Relaxed structures from a DFT study of the In vacancy at the perfect screw dislocation in InP (F-43m)

They can include metastable forms and reference structures, such as a clean host or a free molecule. Learned potentials proposed many of the starting structures, and made any amorphous part.

The defect in the dipole's cell (In287P288, charge +3), relaxed in r2SCAN:
575
Lattice="22.1075 -20.4519 2.0873 21.4886 20.4519 -2.0897 0 0 16.707" pbc="T T T"
In 31.328 10.67 -1.048
P 14.392 9.732 -0.783
P 28.902 9.881 -0.801
In 14.386 7.171 -0.69
P 26.503 6.453 -0.577
P 21.646 9.811 -0.562
In 16.8 10.594 -0.63
In 24.052 10.684 -0.607
P 16.798 13.154 -0.602
In 26.463 14.101 -0.638
P 19.249 6.383 -0.527
In 21.649 7.258 -0.505
P 24.05 13.237 -0.542
In 19.206 14.022 -0.513
In 19.278 3.833 -0.355
P 19.18 16.577 -0.355
P 24.132 3.005 -0.289
In 21.584 17.458 -0.334
In 17.099 0.415 -0.026
In 42.359 0.416 0.025
In 24.213 0.459 0.029
P 21.486 20.004 -0.032
P 14.77 -0.525 0.057
In 6.02 0.492 0.103
In 21.888 -2.971 0.31
P 26.741 -3.794 0.444
In 14.699 -3.064 0.417
P 35.143 2.839 0.429
P 5.917 3.032 0.415
In 37.563 3.789 0.355
In 29.157 -2.978 0.539
P 12.348 -4.037 0.735
In 8.326 3.846 0.683
In 12.289 -6.55 0.808
P 8.328 6.415 0.792
In 32.607 7.267 0.828
P 31.617 -7.214 0.883
In 31.634 -9.795 0.998
In 29.943 4.086 0.973
P 10.745 9.782 1.033
P 32.559 9.805 1.001
In 10.744 7.211 1.144
P 9.841 -7.235 1.171
In 34.01 -6.366 1.24
P 30.165 6.537 1.237
P 33.942 -3.744 1.34
In 13.162 10.601 1.26
In 27.691 10.685 1.341
P 13.23 2.893 1.39
P 15.612 6.345 1.434
P 27.699 13.245 1.416
P 11.149 -0.613 1.525
In 18.019 7.208 1.544
In 25.266 7.298 1.513
P 18.015 9.766 1.474
P 25.274 9.845 1.473
In 20.421 10.635 1.527
In 15.576 14.008 1.466
P 4.945 -3.793 1.639
In 36.394 -3.032 1.638
In 7.341 -2.877 1.56
In 15.624 3.785 1.6
P 22.871 6.413 1.592
P 20.414 13.191 1.575
In 22.821 14.062 1.566
P 27.796 3.042 1.727
P 22.789 16.614 1.736
P 20.499 2.971 1.763
In 22.888 3.865 1.772
P 36.152 -0.478 2.017
In 13.457 0.385 2.013
P 18.201 -0.461 2.13
P 25.473 -0.38 2.149
In 2.383 0.448 2.076
In 20.588 0.427 2.092
In 38.637 0.382 2.095
In 27.867 0.503 2.136
P 7.237 -0.358 2.169
P 20.809 -17.486 2.39
In 23.217 -16.602 2.406
P 23.126 -3.815 2.421
In 18.28 -3.009 2.399
P 15.883 -3.887 2.53
In 25.526 -2.935 2.498
P 38.638 2.928 2.475
In 4.722 3.873 2.52
P 23.184 -14.046 2.559
In 18.367 -13.234 2.584
In 25.593 -13.178 2.647
In 20.751 -9.808 2.614
P 20.737 -7.25 2.567
In 23.144 -6.376 2.587
In 34.303 3.916 2.58
P 15.945 -14.115 2.67
P 18.338 -10.681 2.656
P 25.586 -10.615 2.68
P 27.988 -7.178 2.744
In 15.897 -6.438 2.661
In 11.034 -3.018 2.696
In 27.992 -9.746 2.83
P 30.388 -3.757 2.754
P 9.554 3.125 2.843
In 13.497 -9.837 2.858
P 13.49 -7.293 2.911
In 30.406 -6.357 2.934
P 33.776 6.35 2.885
In 9.483 0.589 3.092
In 31.324 10.652 3.143
P 35.27 -7.28 3.303
In 8.624 -6.334 3.311
P 11.981 6.35 3.282
In 11.987 3.776 3.403
In 28.918 7.214 3.433
P 14.375 9.774 3.389
P 28.921 9.779 3.39
P 8.661 -3.765 3.511
In 32.72 -2.987 3.506
In 14.387 7.205 3.487
In 16.791 10.611 3.544
In 26.457 14.086 3.531
P 19.238 6.36 3.65
P 26.489 6.443 3.597
P 21.639 9.796 3.615
In 24.044 10.669 3.576
P 16.782 13.174 3.567
P 24.045 13.223 3.634
P 37.66 -3.881 3.687
P 16.853 2.922 3.736
In 21.638 7.243 3.674
In 19.194 14.034 3.664
In 3.705 -2.958 3.772
In 40.071 -3.02 3.823
In 19.256 3.804 3.822
In 26.501 3.913 3.804
P 19.16 16.592 3.82
In 21.567 17.469 3.846
P 24.123 3 3.865
P 39.967 -0.468 4.095
In 42.375 0.416 4.149
P 31.002 0.961 4.127
P 21.455 20.015 4.144
P 3.534 -0.424 4.154
P 21.816 -0.442 4.183
In 16.891 0.385 4.155
In 35.026 0.416 4.228
In 5.907 0.451 4.244
In 24.186 0.455 4.179
P 14.455 -0.488 4.258
P 29.162 -0.274 4.273
P 24.427 -17.457 4.474
In 19.582 -16.646 4.499
P 19.494 -3.871 4.495
In 21.89 -2.99 4.484
P 26.775 -3.74 4.638
In 14.627 -3.033 4.592
P 5.946 3.014 4.593
In 37.416 3.786 4.612
P 19.554 -14.089 4.663
P 26.803 -14.022 4.741
In 21.97 -13.207 4.653
P 21.96 -10.647 4.705
P 17.111 -7.299 4.735
P 24.371 -7.204 4.694
In 19.517 -6.424 4.651
In 14.753 -13.251 4.798
In 17.129 -9.849 4.76
In 24.372 -9.771 4.755
In 26.78 -6.325 4.805
In 29.196 -2.9 4.799
P 34.914 2.933 4.781
In 29.211 -13.172 4.934
P 14.71 -10.717 4.906
P 29.207 -10.61 4.932
P 12.188 -3.785 4.886
P 32.591 -0.401 4.875
In 8.328 3.962 4.905
In 12.224 -6.375 4.981
P 8.316 6.497 4.981
P 31.625 -7.237 5.06
In 32.485 7.127 5.078
In 31.628 -9.809 5.169
P 32.528 9.7 5.166
P 10.747 9.798 5.212
P 30.165 6.038 5.343
In 10.753 7.229 5.318
P 9.829 -7.238 5.354
In 34.056 -6.494 5.378
P 34.095 -3.934 5.449
In 13.16 10.622 5.458
In 27.686 10.667 5.49
P 13.214 2.828 5.6
P 15.604 6.321 5.6
P 18.01 9.761 5.641
P 25.27 9.824 5.647
P 27.679 13.222 5.585
In 7.363 -2.929 5.71
In 30.106 3.322 5.669
In 18.01 7.199 5.717
In 25.258 7.273 5.7
In 20.417 10.634 5.7
P 20.415 13.193 5.743
In 15.57 14.008 5.652
In 22.823 14.068 5.737
P 4.951 -3.813 5.808
In 36.482 -3.036 5.788
In 15.61 3.754 5.784
P 22.861 6.4 5.768
P 27.627 2.939 5.894
P 20.496 2.963 5.934
In 22.889 3.85 5.938
P 22.8 16.623 5.901
In 9.46 0.549 6.043
P 36.455 -0.487 6.118
P 18.196 -0.481 6.224
In 20.578 0.416 6.226
In 38.833 0.396 6.226
P 25.329 -0.456 6.306
P 7.12 -0.423 6.296
In 2.368 0.449 6.283
In 27.69 0.413 6.275
In 13.352 0.344 6.443
P 20.799 -17.492 6.556
In 23.208 -16.61 6.571
P 23.088 -3.851 6.604
In 18.256 -3.026 6.555
P 38.655 2.926 6.637
P 23.181 -14.054 6.731
P 20.719 -7.269 6.749
P 15.861 -3.917 6.661
In 25.482 -2.987 6.687
In 4.717 3.871 6.668
In 18.34 -13.247 6.767
In 25.591 -13.181 6.822
P 18.323 -10.693 6.843
In 20.737 -9.824 6.794
In 15.875 -6.471 6.821
In 23.125 -6.405 6.766
P 15.913 -14.114 6.878
P 25.579 -10.622 6.854
P 27.981 -7.208 6.918
P 30.415 -3.817 6.939
In 13.458 -9.89 7.008
In 27.99 -9.774 6.999
P 13.461 -7.333 7.006
P 9.545 2.984 6.972
In 30.395 -6.389 7.108
In 11.036 -3.133 7.127
P 32.896 -0.584 7.116
In 33.714 3.844 7.058
P 33.766 6.381 7.125
In 31.308 10.61 7.297
In 28.935 7.137 7.436
P 35.256 -7.258 7.528
In 8.6 -6.364 7.497
In 32.83 -3.116 7.482
P 11.967 6.342 7.452
P 28.914 9.72 7.503
P 11.149 -0.619 7.614
In 11.941 3.774 7.553
P 14.387 9.738 7.552
P 8.609 -3.808 7.723
In 14.386 7.175 7.656
In 16.795 10.598 7.718
In 24.048 10.678 7.743
P 16.791 13.158 7.738
In 26.459 14.096 7.701
P 31.39 2.959 7.785
P 19.245 6.377 7.826
P 26.5 6.393 7.756
P 21.642 9.806 7.79
P 24.045 13.233 7.81
In 19.2 14.026 7.837
P 37.655 -3.883 7.889
In 3.718 -2.944 7.937
P 16.884 2.935 7.917
In 21.647 7.251 7.85
In 40.063 -3.019 8.014
In 19.276 3.826 7.995
In 26.476 3.854 8
P 19.178 16.582 7.99
In 21.582 17.462 8.016
P 24.086 2.984 8.054
In 35.142 0.364 8.161
P 39.967 -0.471 8.318
P 3.618 -0.405 8.327
In 17.096 0.407 8.324
In 42.364 0.417 8.348
P 21.485 20.008 8.302
P 14.767 -0.536 8.407
P 21.75 -0.445 8.368
P 28.905 -0.427 8.389
In 24.133 0.442 8.361
In 6.021 0.492 8.456
P 24.418 -17.454 8.646
In 19.583 -16.632 8.663
P 19.462 -3.868 8.668
In 21.859 -2.992 8.658
In 31.237 0.53 8.687
P 19.556 -14.084 8.836
In 21.97 -13.214 8.825
In 19.498 -6.423 8.826
P 26.734 -3.819 8.809
In 14.69 -3.077 8.768
P 5.92 3.031 8.764
In 37.433 3.775 8.775
P 26.804 -14.023 8.916
P 21.953 -10.659 8.88
In 17.105 -9.842 8.939
In 24.363 -9.793 8.933
P 17.089 -7.289 8.915
P 24.349 -7.236 8.871
In 29.136 -2.939 8.933
P 35.033 2.852 8.948
In 14.705 -13.239 8.998
In 26.756 -6.376 8.981
In 8.328 3.842 9.035
In 29.206 -13.154 9.143
P 14.684 -10.687 9.091
P 29.208 -10.596 9.121
P 12.34 -4.058 9.086
P 8.327 6.41 9.144
P 31.627 -7.226 9.244
In 12.274 -6.575 9.16
In 32.545 7.26 9.264
In 31.634 -9.801 9.354
P 10.745 9.771 9.388
P 32.549 9.807 9.364
P 9.83 -7.284 9.516
In 10.743 7.203 9.497
In 34.027 -6.389 9.59
P 30.115 6.501 9.596
In 13.168 10.579 9.611
In 27.705 10.655 9.622
P 34.007 -3.791 9.683
P 13.233 2.891 9.744
P 27.702 13.224 9.737
In 30.095 3.99 9.764
P 15.611 6.347 9.783
In 25.281 7.278 9.846
P 18.01 9.768 9.825
P 25.283 9.829 9.81
In 15.579 13.992 9.82
In 7.336 -2.883 9.91
P 11.151 -0.617 9.877
P 22.877 6.405 9.94
In 18.019 7.209 9.897
In 20.419 10.636 9.879
P 20.407 13.194 9.927
In 22.816 14.064 9.916
P 4.94 -3.798 9.988
In 36.444 -3.037 9.978
In 15.627 3.785 9.953
P 20.488 2.966 10.121
P 27.739 3.008 10.061
In 22.877 3.854 10.122
P 22.78 16.617 10.091
P 36.291 -0.486 10.296
In 13.46 0.382 10.365
In 27.702 0.449 10.44
In 38.728 0.39 10.411
In 2.382 0.45 10.422
P 18.189 -0.465 10.487
P 7.232 -0.363 10.523
P 25.335 -0.423 10.482
In 20.572 0.423 10.451
P 20.802 -17.487 10.722
In 23.211 -16.603 10.747
P 23.086 -3.843 10.769
In 18.272 -3.014 10.753
In 25.48 -2.965 10.838
P 38.681 2.929 10.808
P 23.181 -14.049 10.908
In 18.342 -13.247 10.942
P 20.718 -7.266 10.918
In 23.123 -6.398 10.936
P 15.875 -3.89 10.884
In 4.723 3.872 10.868
P 15.926 -14.123 11.039
In 25.59 -13.183 10.998
P 18.325 -10.693 11.01
P 25.584 -10.622 11.032
In 20.736 -9.823 10.966
In 15.889 -6.441 11.016
In 11.034 -3.023 11.045
P 27.994 -7.191 11.098
P 30.448 -3.766 11.104
In 33.803 3.806 11.124
In 13.486 -9.842 11.226
In 27.991 -9.755 11.182
P 9.553 3.12 11.197
P 13.484 -7.295 11.266
In 30.411 -6.351 11.287
P 33.797 6.361 11.273
In 9.481 0.583 11.444
In 31.33 10.697 11.486
In 8.623 -6.342 11.647
In 31.271 0.591 11.555
P 11.981 6.346 11.637
P 35.28 -7.312 11.656
In 28.88 7.339 11.705
P 14.375 9.767 11.749
P 28.907 9.878 11.727
P 31.387 3.127 11.778
In 11.987 3.772 11.756
In 14.388 7.199 11.842
P 8.661 -3.771 11.857
In 32.839 -3.066 11.853
P 26.494 6.449 11.943
In 16.791 10.608 11.901
In 24.055 10.667 11.913
P 16.78 13.171 11.929
In 26.464 14.081 11.86
P 37.682 -3.9 12.038
P 19.245 6.364 12.004
In 21.649 7.242 12.021
P 21.646 9.797 11.964
P 24.05 13.221 11.978
In 19.191 14.034 12.023
In 3.698 -2.957 12.122
P 16.857 2.928 12.095
In 26.496 3.902 12.105
In 40.085 -3.022 12.18
P 24.114 3.008 12.227
In 19.261 3.808 12.183
P 19.155 16.593 12.188
In 21.563 17.47 12.207
P 40.008 -0.47 12.442
P 3.523 -0.422 12.508
P 21.798 -0.442 12.55
P 29.052 -0.347 12.537
In 16.898 0.392 12.516
In 35.319 0.379 12.52
In 42.406 0.418 12.501
In 24.16 0.465 12.537
P 21.448 20.017 12.516
P 14.461 -0.479 12.615
In 5.899 0.451 12.597
P 24.429 -17.455 12.815
In 19.603 -16.638 12.839
P 19.49 -3.869 12.85
In 21.884 -2.99 12.837
In 14.634 -3.022 12.947
P 5.94 3.014 12.945
In 37.493 3.807 12.936
P 19.564 -14.084 13.01
In 21.975 -13.207 13.003
P 24.352 -7.221 13.043
In 19.517 -6.421 13.003
P 26.734 -3.79 12.966
P 33.02 -0.639 12.973
P 26.801 -14.025 13.092
P 21.955 -10.65 13.056
In 17.128 -9.843 13.113
In 24.365 -9.782 13.106
P 17.114 -7.292 13.088
In 26.759 -6.356 13.149
In 29.125 -2.893 13.055
P 35.092 2.896 13.094
In 14.73 -13.256 13.159
P 12.193 -3.767 13.238
In 29.209 -13.179 13.286
P 14.72 -10.712 13.264
P 29.203 -10.621 13.286
In 12.231 -6.354 13.331
In 8.324 3.959 13.257
P 8.313 6.494 13.336
P 31.628 -7.258 13.411
In 32.556 7.265 13.381
In 31.623 -9.824 13.522
P 32.556 9.811 13.527
P 10.745 9.791 13.568
P 9.833 -7.199 13.705
In 10.75 7.223 13.672
In 34.076 -6.585 13.758
P 34.14 -4.058 13.829
In 30.097 3.966 13.819
P 30.13 6.497 13.769
In 13.164 10.595 13.832
In 27.672 10.719 13.837
P 27.678 13.264 13.939
P 13.214 2.833 13.956
P 15.606 6.324 13.958
In 25.269 7.289 14.035
P 18.015 9.762 13.996
P 25.273 9.84 14
In 15.571 13.991 14.023
In 7.363 -2.927 14.057
In 15.611 3.758 14.141
P 22.874 6.411 14.125
In 18.014 7.201 14.07
In 20.424 10.634 14.051
P 20.421 13.192 14.096
In 22.831 14.066 14.086
P 4.953 -3.816 14.15
In 36.501 -3.103 14.15
P 27.738 3.063 14.216
P 20.51 2.972 14.299
In 22.902 3.862 14.297
P 22.803 16.621 14.256
In 9.456 0.549 14.396
P 36.589 -0.549 14.492
In 27.73 0.519 14.526
P 18.212 -0.467 14.589
P 7.115 -0.422 14.647
In 2.364 0.448 14.646
In 20.595 0.427 14.601
In 38.932 0.391 14.603
P 25.386 -0.407 14.651
In 13.353 0.351 14.799
P 20.831 -17.488 14.893
In 23.23 -16.604 14.919
In 18.271 -3.011 14.914
P 15.876 -3.895 15.017
P 23.108 -3.825 14.955
In 25.506 -2.956 15.014
P 38.749 2.928 14.951
In 4.717 3.872 15.025
P 23.189 -14.049 15.083
In 18.368 -13.228 15.117
In 20.75 -9.807 15.146
P 20.731 -7.251 15.102
In 23.137 -6.383 15.116
P 15.954 -14.098 15.217
In 25.596 -13.178 15.176
P 18.34 -10.676 15.194
P 25.579 -10.62 15.207
In 15.896 -6.445 15.174
P 30.392 -3.817 15.226
P 33.016 -0.659 15.204
In 33.887 3.856 15.212
P 27.976 -7.21 15.265
P 9.54 2.985 15.326
In 13.493 -9.836 15.351
In 27.991 -9.775 15.353
P 13.481 -7.288 15.36
In 30.39 -6.39 15.442
P 33.804 6.387 15.411
In 11.042 -3.12 15.48
In 8.605 -6.34 15.849
In 32.814 -3.187 15.785
P 11.967 6.343 15.808
P 35.263 -7.293 15.921
P 31.432 3.098 15.881
In 11.936 3.775 15.908
In 28.881 7.353 15.862
P 11.149 -0.608 15.969
In 31.024 0.636 15.986
P 8.613 -3.788 16.076
P 37.646 -3.899 16.281
In 3.723 -2.95 16.289
P 16.887 2.942 16.273
In 26.501 3.91 16.295
In 40.052 -3.024 16.387
In 35.221 0.3 16.464
P 39.959 -0.477 16.737
P 3.618 -0.41 16.685
P 21.814 -0.42 16.733
P 28.925 -0.425 16.718
P 24.419 -17.453 17.005
In 19.654 -16.618 17.01
P 19.488 -3.85 17.025
P 19.58 -14.072 17.187
In 21.989 -13.199 17.179
P 21.965 -10.644 17.234
P 24.357 -7.218 17.223
In 19.517 -6.406 17.181
P 26.805 -14.021 17.272
In 14.749 -13.219 17.323
In 17.126 -9.826 17.29
In 24.373 -9.778 17.286
P 17.106 -7.273 17.268
In 26.763 -6.361 17.325
P 14.703 -10.669 17.435
In 29.207 -13.151 17.498
P 29.208 -10.591 17.476
